Relaxed structures: Ia-3 Lu2O3(100) on P42/mcm AgTaF6(001)

1 cell of Lu2O3(100) on 4 of AgTaF6(001), with [010] along [100]; the film is strained by −3.3% and −3.3% in the plane and +3.5% along its normal. The learned potential PET-MAD placed the film on the substrate, for up to three pairs of terminations. DFT then relaxed up to 6 Å on each side of the interface, with the rest of the substrate held and the rest of the film rigid, and the same atoms of each slab alone.

The strained slab of Ia-3 Lu2O3(100) alone (64 Lu and 96 O atoms), relaxed in r2SCAN+rVV10:
160
Lattice="9.9017 0 0 0 9.9017 0 0 0 38.4" pbc="T T F"
O 3.617 4.459 7.577
O 1.673 7.837 8.22
Lu 2.539 5.765 8.629
Lu 2.533 9.749 8.844
Lu 4.665 3.433 9.045
Lu 9.547 8.28 9.017
O 3.05 1.789 9.633
O 1.023 5.017 9.706
O 8.155 9.606 9.749
O 6.17 4.744 9.878
O 3.787 8.923 10.137
O 5.851 2.026 10.246
O 0.962 9.486 10.196
O 3.475 4.618 10.299
O 8.66 7.04 10.299
O 9.405 2.93 10.546
Lu 1.817 3.206 10.94
Lu 7.292 3.344 11.09
Lu 9.296 0.913 11.184
Lu 4.436 0.91 11.266
Lu 9.817 5.634 11.322
Lu 7.269 8.369 11.275
Lu 5.012 5.549 11.416
Lu 2.249 8.246 11.541
O 0.939 1.664 12.373
O 8.392 4.712 12.449
O 3.482 6.746 12.38
O 5.875 9.652 12.352
O 3.572 2.324 12.592
O 6.249 6.936 12.583
O 0.759 7.183 12.622
O 8.597 9.178 12.626
O 8.024 1.958 12.679
O 5.788 4.149 12.677
O 1.248 4.441 12.655
O 3.185 9.464 12.834
Lu 9.598 3.185 13.508
Lu 4.733 8.177 13.577
Lu 7.163 0.475 13.906
Lu 2.214 1.118 13.915
Lu 7.141 5.401 13.939
Lu 2.171 5.961 13.907
Lu 4.664 3.21 14.222
Lu 9.628 8.198 14.259
O 6.218 1.96 15.077
O 3.137 4.51 15.076
O 8.079 6.91 15.079
O 1.274 9.463 15.079
O 0.782 2.297 15.172
O 8.574 4.175 15.172
O 3.631 7.223 15.177
O 5.725 9.147 15.177
O 3.484 1.794 15.481
O 5.873 4.672 15.48
O 0.909 6.751 15.482
O 8.449 9.623 15.481
Lu 0.064 0.77 16.55
Lu 9.295 5.7 16.55
Lu 2.205 8.188 16.549
Lu 5.013 0.769 16.552
Lu 2.203 3.235 16.552
Lu 7.155 3.234 16.551
Lu 4.345 5.7 16.551
Lu 7.153 8.187 16.55
O 8.435 1.793 17.62
O 0.922 4.676 17.62
O 5.858 6.749 17.621
O 3.501 9.621 17.62
O 5.733 2.295 17.93
O 3.624 4.176 17.93
O 8.58 7.226 17.923
O 0.778 9.148 17.924
O 1.268 1.96 18.023
O 8.089 4.51 18.024
O 3.129 6.912 18.022
O 6.226 9.463 18.021
Lu 9.628 3.233 18.863
Lu 4.68 8.188 18.853
Lu 2.207 0.437 19.197
Lu 7.15 1.081 19.202
Lu 2.205 5.389 19.201
Lu 7.149 6.032 19.197
Lu 4.679 3.236 19.546
Lu 9.629 8.185 19.536
O 3.128 1.96 20.377
O 6.225 4.512 20.377
O 1.267 6.911 20.375
O 8.088 9.461 20.374
O 8.582 2.272 20.474
O 0.774 4.196 20.474
O 5.733 7.248 20.469
O 3.623 9.126 20.469
O 5.86 1.8 20.78
O 3.498 4.672 20.778
O 8.434 6.745 20.778
O 0.922 9.623 20.778
Lu 4.344 0.749 21.847
Lu 9.296 0.749 21.849
Lu 2.203 3.236 21.848
Lu 7.156 3.237 21.847
Lu 0.062 5.72 21.849
Lu 5.015 5.721 21.847
Lu 2.204 8.184 21.848
Lu 7.154 8.186 21.849
O 0.907 1.799 22.918
O 8.452 4.67 22.918
O 3.484 6.744 22.917
O 5.873 9.626 22.918
O 3.629 2.275 23.22
O 5.729 4.197 23.221
O 0.782 7.246 23.227
O 8.575 9.127 23.227
O 8.08 1.961 23.319
O 1.275 4.512 23.319
O 6.219 6.911 23.321
O 3.138 9.461 23.321
Lu 9.631 3.224 24.173
Lu 4.691 8.211 24.21
Lu 7.14 0.406 24.511
Lu 2.19 1.043 24.521
Lu 7.191 5.471 24.517
Lu 2.225 6.011 24.485
Lu 4.625 3.245 24.831
Lu 9.667 8.245 24.91
O 6.176 1.962 25.594
O 0.771 2.262 25.817
O 8.599 4.233 25.818
O 3.113 4.483 25.834
O 8.107 6.988 25.78
O 3.578 7.273 25.764
O 5.785 9.09 25.847
O 1.343 9.462 25.76
O 5.875 4.682 26.038
O 0.967 6.712 25.972
O 3.49 1.755 26.071
O 8.431 9.779 26.056
Lu 7.091 3.18 26.92
Lu 4.345 5.861 27.044
Lu 9.455 5.77 27.118
Lu 4.905 0.598 27.201
Lu 2.121 3.056 27.197
Lu 0.075 0.619 27.289
Lu 2.053 8.067 27.387
Lu 7.547 8.214 27.531
O 9.846 8.502 27.938
O 0.776 4.43 28.168
O 5.894 6.766 28.174
O 3.48 9.401 28.239
O 8.395 1.958 28.272
O 5.538 2.522 28.325
O 3.169 6.654 28.589
O 1.224 1.827 28.724
O 8.37 6.357 28.764
O 6.315 9.63 28.831
Lu 9.715 3.186 29.445
Lu 4.694 7.964 29.448
Lu 6.806 1.689 29.648
Lu 6.84 5.64 29.888
O 7.696 3.569 30.341
O 5.761 6.973 30.931

The interface (16 Ag, 96 F, 64 Lu, 96 O and 16 Ta atoms), relaxed in r2SCAN+rVV10:
288
Lattice="9.9017 0 0 0 9.9017 0 0 0 56" pbc="T T F"
F 1.515 1.601 7.578
F 6.466 1.601 7.578
F 1.556 6.421 7.648
F 6.507 6.421 7.648
F 3.444 8.215 7.551
F 8.395 8.215 7.551
Ag 4.938 9.872 7.59
Ag 9.889 9.872 7.59
F 3.377 3.413 7.656
F 8.328 3.413 7.656
Ta 2.377 2.606 9.008
Ta 7.328 2.606 9.008
Ta 2.572 7.228 8.987
Ta 7.523 7.228 8.987
F 1.014 3.895 9.084
F 5.965 3.895 9.084
F 3.929 5.933 9.066
F 8.88 5.933 9.066
F 1.297 8.677 9.149
F 6.248 8.677 9.149
F 3.671 1.172 9.175
F 8.622 1.172 9.175
F 1.346 1.55 10.248
F 6.297 1.55 10.248
F 3.621 8.28 10.218
F 8.572 8.28 10.218
F 3.324 3.495 10.385
F 8.275 3.495 10.385
F 1.631 6.356 10.38
F 6.582 6.356 10.38
Ag 4.936 4.941 11.367
Ag 9.887 4.941 11.367
Ag 4.923 9.88 11.397
Ag 9.874 9.88 11.397
F 3.435 1.516 12.361
F 8.386 1.516 12.361
F 1.516 3.435 12.361
F 6.466 3.435 12.361
F 3.435 6.466 12.361
F 8.386 6.466 12.361
F 1.516 8.386 12.361
F 6.466 8.386 12.361
F 1.121 1.121 13.7
F 6.072 1.121 13.7
Ta 2.475 2.475 13.7
Ta 7.426 2.475 13.7
F 3.829 3.829 13.7
F 8.78 3.829 13.7
F 1.121 6.072 13.7
F 6.072 6.072 13.7
Ta 2.475 7.426 13.7
Ta 7.426 7.426 13.7
F 3.829 8.78 13.7
F 8.78 8.78 13.7
F 3.435 1.516 15.039
F 8.386 1.516 15.039
F 1.516 3.435 15.039
F 6.466 3.435 15.039
F 3.435 6.466 15.039
F 8.386 6.466 15.039
F 1.516 8.386 15.039
F 6.466 8.386 15.039
Ag 0 0 16.019
Ag 4.951 0 16.019
Ag 0 4.951 16.019
Ag 4.951 4.951 16.019
F 1.516 1.516 16.999
F 6.466 1.516 16.999
F 3.435 3.435 16.999
F 8.386 3.435 16.999
F 1.516 6.466 16.999
F 6.466 6.466 16.999
F 3.435 8.386 16.999
F 8.386 8.386 16.999
F 3.829 1.121 18.338
F 8.78 1.121 18.338
Ta 2.475 2.475 18.338
Ta 7.426 2.475 18.338
F 1.121 3.829 18.338
F 6.072 3.829 18.338
F 3.829 6.072 18.338
F 8.78 6.072 18.338
Ta 2.475 7.426 18.338
Ta 7.426 7.426 18.338
F 1.121 8.78 18.338
F 6.072 8.78 18.338
F 6.513 1.542 19.73
F 1.527 1.577 19.709
F 3.427 3.418 19.674
F 8.362 3.463 19.68
F 6.492 6.443 19.685
F 1.529 6.477 19.673
F 3.418 8.347 19.699
F 8.337 8.363 19.73
Ag 0.147 4.843 20.599
Ag 4.847 5.02 20.588
Ag 4.764 0.027 20.735
Ag 0.18 9.874 20.697
F 8.731 1.895 21.91
F 6.477 3.49 21.947
F 8.404 6.391 21.95
F 3.781 6.569 22.002
F 6.146 7.962 21.971
F 1.098 8.174 21.965
F 3.97 1.772 22.051
F 1.106 3.332 22.126
F 3.405 4.034 22.292
F 1.465 5.893 22.341
F 1.636 0.958 22.441
F 3.4 8.951 22.493
F 6.367 0.758 22.567
F 8.553 9.102 22.569
Ta 7.343 2.271 23.08
Ta 2.436 7.412 23.143
Ta 7.566 7.604 23.107
Ta 2.547 2.488 23.162
F 8.245 3.74 23.915
F 6.692 6.133 23.973
Ag 4.638 5.181 24.094
Ag 0.395 4.677 24.215
F 4.002 7.447 24.343
F 3.43 1.14 24.397
F 1.036 2.376 24.418
F 5.907 2.639 24.388
F 9.019 7.24 24.398
F 1.553 8.767 24.363
F 8.049 1.2 24.563
F 6.883 8.696 24.587
O 3.223 3.601 24.728
O 1.799 6.318 24.738
Lu 4.381 2.201 26.015
Lu 0.645 7.721 26.018
Lu 7.468 0.015 26.418
Lu 2.531 4.973 26.352
O 6.153 1.643 27.093
O 8.784 8.289 27.096
O 1.149 3.579 27.272
O 3.902 6.365 27.28
O 3.454 1.001 27.364
O 1.581 8.93 27.354
O 3.895 3.673 27.516
O 1.155 6.262 27.52
O 8.732 1.086 27.685
O 6.207 8.85 27.691
Lu 2.393 2.38 28.525
Lu 2.65 7.562 28.524
Lu 4.965 0.35 28.624
Lu 0.076 9.589 28.619
Lu 7.437 2.349 28.683
Lu 0.279 4.744 28.736
Lu 4.763 5.193 28.741
Lu 7.503 7.588 28.687
O 6.063 3.757 29.691
O 8.882 6.18 29.69
O 1.042 1.184 29.751
O 4 8.755 29.755
O 8.787 3.475 29.947
O 6.525 1.081 30.035
O 6.156 6.46 29.952
O 8.418 8.858 30.034
O 3.764 1.592 30.11
O 1.627 3.896 30.057
O 3.413 6.043 30.059
O 1.277 8.349 30.107
Lu 2.521 0.019 30.927
Lu 7.473 4.968 30.886
Lu 0.366 2.494 31.268
Lu 5.295 2.487 31.276
Lu 4.675 7.445 31.27
Lu 9.649 7.453 31.274
Lu 7.472 0.018 31.647
Lu 2.52 4.97 31.665
O 3.796 3.429 32.448
O 1.246 6.51 32.449
O 1.583 1.074 32.544
O 8.748 1.566 32.451
O 6.508 3.923 32.549
O 8.432 6.017 32.549
O 6.196 8.371 32.451
O 3.46 8.866 32.544
O 6.037 1.201 32.854
O 1.08 3.776 32.853
O 3.958 6.165 32.853
O 8.909 8.741 32.853
Lu 0.056 0.356 33.922
Lu 2.521 2.495 33.924
Lu 7.473 2.497 33.921
Lu 4.986 4.637 33.923
Lu 0.055 5.305 33.924
Lu 2.519 7.447 33.923
Lu 7.472 7.445 33.922
Lu 4.986 9.587 33.922
O 3.961 1.214 34.992
O 8.907 3.793 34.993
O 6.035 6.15 34.993
O 1.078 8.727 34.992
O 8.434 1.07 35.296
O 3.462 3.916 35.302
O 1.58 6.025 35.302
O 6.512 8.872 35.295
O 1.246 1.56 35.395
O 6.198 3.421 35.394
O 8.748 6.518 35.393
O 3.795 8.381 35.396
Lu 2.519 0.018 36.235
Lu 7.473 4.972 36.225
Lu 4.675 2.497 36.574
Lu 9.625 2.499 36.569
Lu 0.367 7.442 36.574
Lu 5.318 7.441 36.569
Lu 7.471 0.019 36.908
Lu 2.521 4.971 36.918
O 6.197 1.559 37.747
O 1.245 3.42 37.749
O 3.797 6.517 37.749
O 8.747 8.38 37.746
O 3.482 1.066 37.846
O 8.411 3.915 37.841
O 6.534 6.025 37.841
O 1.557 8.874 37.846
O 8.909 1.214 38.15
O 6.031 8.726 38.15
O 3.958 3.79 38.15
O 1.086 6.152 38.152
Lu 5.006 0.354 39.221
Lu 2.522 2.494 39.22
Lu 7.47 2.496 39.22
Lu 0.035 4.636 39.219
Lu 5.006 5.307 39.219
Lu 2.522 7.448 39.219
Lu 7.472 7.446 39.221
Lu 0.035 9.588 39.221
O 1.084 1.199 40.29
O 6.029 3.776 40.289
O 8.912 6.165 40.289
O 3.956 8.744 40.29
O 6.531 1.074 40.599
O 1.561 3.921 40.592
O 3.483 6.021 40.594
O 8.412 8.866 40.599
O 3.797 1.567 40.691
O 8.746 3.43 40.693
O 6.197 6.511 40.693
O 1.247 8.371 40.691
Lu 2.522 0.018 41.533
Lu 7.472 4.97 41.514
Lu 0.336 2.49 41.896
Lu 5.322 2.487 41.892
Lu 9.622 7.448 41.889
Lu 4.711 7.452 41.895
Lu 7.47 0.018 42.226
Lu 2.528 4.962 42.257
O 8.689 1.597 43.07
O 6.599 3.862 43.109
O 8.344 6.078 43.117
O 6.256 8.343 43.081
O 1.582 1.095 43.165
O 3.85 3.461 43.199
O 1.2 6.465 43.17
O 3.462 8.841 43.163
O 5.949 1.148 43.432
O 8.992 8.795 43.421
O 1.132 3.762 43.484
O 3.921 6.171 43.475
Lu 5.266 4.744 44.45
Lu 9.693 5.199 44.446
Lu 2.534 2.385 44.5
Lu 2.51 7.532 44.478
Lu 9.872 0.417 44.566
Lu 5.068 9.522 44.579
Lu 7.282 2.364 44.717
Lu 7.678 7.588 44.736
O 3.795 1.023 45.517
O 8.85 3.625 45.501
O 6.119 6.315 45.507
O 1.216 8.875 45.484
O 8.394 0.991 45.934
O 6.058 3.574 45.96
O 8.95 6.399 45.958
O 6.524 8.934 45.957
O 1.316 1.718 46.201
O 3.708 8.174 46.19
Lu 2.495 9.879 46.692
Lu 9.383 2.4 47.094
Lu 7.497 4.98 47.132
Lu 5.543 7.512 47.097
O 8.561 3.694 48.343
O 6.408 6.255 48.334

The strained slab of Ia-3 Lu2O3(100) alone (64 Lu and 96 O atoms), relaxed in r2SCAN+rVV10:
160
Lattice="9.9017 0 0 0 9.9017 0 0 0 38.4" pbc="T T F"
O 3.586 3.706 7.531
O 1.455 6.23 7.531
Lu 4.445 2.412 8.738
Lu 2.52 4.968 8.736
Lu 0.608 7.533 8.737
Lu 7.477 0.023 9.143
O 6.284 1.733 9.636
O 8.671 8.211 9.633
O 3.47 1.022 9.905
O 1.117 3.567 9.887
O 3.925 6.369 9.886
O 1.583 8.918 9.912
O 8.739 1.022 10.345
O 3.91 3.626 10.327
O 1.133 6.312 10.327
O 6.216 8.92 10.344
Lu 2.358 2.377 11.112
Lu 2.686 7.556 11.117
Lu 4.924 0.403 11.258
Lu 7.469 2.37 11.344
Lu 7.481 7.568 11.34
Lu 0.123 9.534 11.26
Lu 0.31 4.734 11.371
Lu 4.736 5.203 11.37
O 6.088 3.762 12.318
O 8.86 6.176 12.317
O 1.027 1.156 12.37
O 4.021 8.781 12.37
O 8.799 3.469 12.603
O 6.149 6.471 12.599
O 8.423 8.849 12.65
O 6.525 1.088 12.651
O 3.756 1.586 12.735
O 1.646 3.863 12.696
O 3.403 6.073 12.697
O 1.291 8.351 12.738
Lu 7.473 4.969 13.519
Lu 2.524 0.018 13.559
Lu 0.38 2.485 13.898
Lu 5.293 2.494 13.9
Lu 9.655 7.443 13.9
Lu 4.668 7.452 13.899
Lu 7.474 0.018 14.272
Lu 2.523 4.968 14.287
O 8.751 1.565 15.079
O 3.799 3.428 15.076
O 1.249 6.509 15.077
O 6.199 8.37 15.079
O 1.586 1.073 15.172
O 6.511 3.922 15.177
O 8.435 6.016 15.177
O 3.463 8.865 15.172
O 6.04 1.2 15.482
O 1.083 3.774 15.481
O 3.961 6.164 15.48
O 8.912 8.74 15.481
Lu 0.058 0.355 16.55
Lu 7.476 2.496 16.549
Lu 4.989 9.585 16.55
Lu 2.524 2.494 16.552
Lu 4.989 4.636 16.551
Lu 0.058 5.304 16.552
Lu 2.522 7.445 16.551
Lu 7.475 7.444 16.55
O 3.964 1.213 17.62
O 8.91 3.792 17.62
O 6.038 6.149 17.621
O 1.081 8.726 17.62
O 8.437 1.069 17.924
O 3.465 3.914 17.93
O 1.583 6.024 17.93
O 6.515 8.871 17.923
O 1.249 1.559 18.023
O 6.201 3.42 18.022
O 8.751 6.517 18.021
O 3.798 8.38 18.024
Lu 2.522 0.017 18.863
Lu 7.476 4.971 18.853
Lu 4.678 2.496 19.201
Lu 9.628 2.497 19.197
Lu 0.37 7.441 19.202
Lu 5.321 7.44 19.197
Lu 7.474 0.018 19.536
Lu 2.524 4.97 19.546
O 6.2 1.558 20.375
O 1.248 3.419 20.377
O 3.8 6.516 20.377
O 8.75 8.379 20.374
O 3.485 1.065 20.474
O 8.414 3.914 20.469
O 6.537 6.023 20.469
O 1.56 8.873 20.474
O 8.912 1.213 20.778
O 3.961 3.789 20.778
O 1.089 6.151 20.78
O 6.034 8.725 20.778
Lu 5.009 0.353 21.849
Lu 2.525 2.493 21.848
Lu 7.473 2.494 21.848
Lu 0.038 4.635 21.847
Lu 5.009 5.306 21.847
Lu 2.525 7.447 21.847
Lu 7.475 7.445 21.849
Lu 0.038 9.587 21.849
O 1.087 1.198 22.918
O 6.032 3.775 22.917
O 8.915 6.164 22.918
O 3.959 8.743 22.918
O 6.534 1.073 23.227
O 1.564 3.92 23.22
O 3.486 6.02 23.221
O 8.415 8.865 23.227
O 3.8 1.566 23.319
O 8.749 3.429 23.321
O 6.2 6.51 23.321
O 1.25 8.37 23.319
Lu 7.475 4.968 24.142
Lu 2.526 0.017 24.161
Lu 0.339 2.489 24.524
Lu 5.324 2.486 24.52
Lu 9.625 7.447 24.517
Lu 4.714 7.45 24.523
Lu 7.473 0.017 24.854
Lu 2.531 4.96 24.885
O 8.692 1.596 25.698
O 6.602 3.861 25.737
O 8.347 6.077 25.745
O 6.259 8.342 25.709
O 1.585 1.093 25.793
O 3.853 3.46 25.826
O 1.203 6.464 25.798
O 3.465 8.84 25.791
O 8.995 8.794 26.049
O 5.952 1.147 26.06
O 1.135 3.761 26.112
O 3.924 6.17 26.103
Lu 2.537 2.384 27.128
Lu 5.269 4.742 27.078
Lu 9.696 5.197 27.073
Lu 2.513 7.531 27.106
Lu 9.875 0.416 27.194
Lu 5.071 9.521 27.206
Lu 7.285 2.363 27.345
Lu 7.681 7.587 27.364
O 3.798 1.022 28.145
O 8.853 3.624 28.129
O 6.122 6.313 28.134
O 1.219 8.874 28.112
O 8.397 0.99 28.562
O 6.061 3.573 28.588
O 8.953 6.398 28.585
O 6.527 8.932 28.585
O 1.319 1.717 28.828
O 3.711 8.173 28.818
Lu 2.498 9.877 29.32
Lu 9.386 2.399 29.722
Lu 5.546 7.511 29.725
Lu 7.5 4.979 29.76
O 8.564 3.693 30.971
O 6.411 6.254 30.962
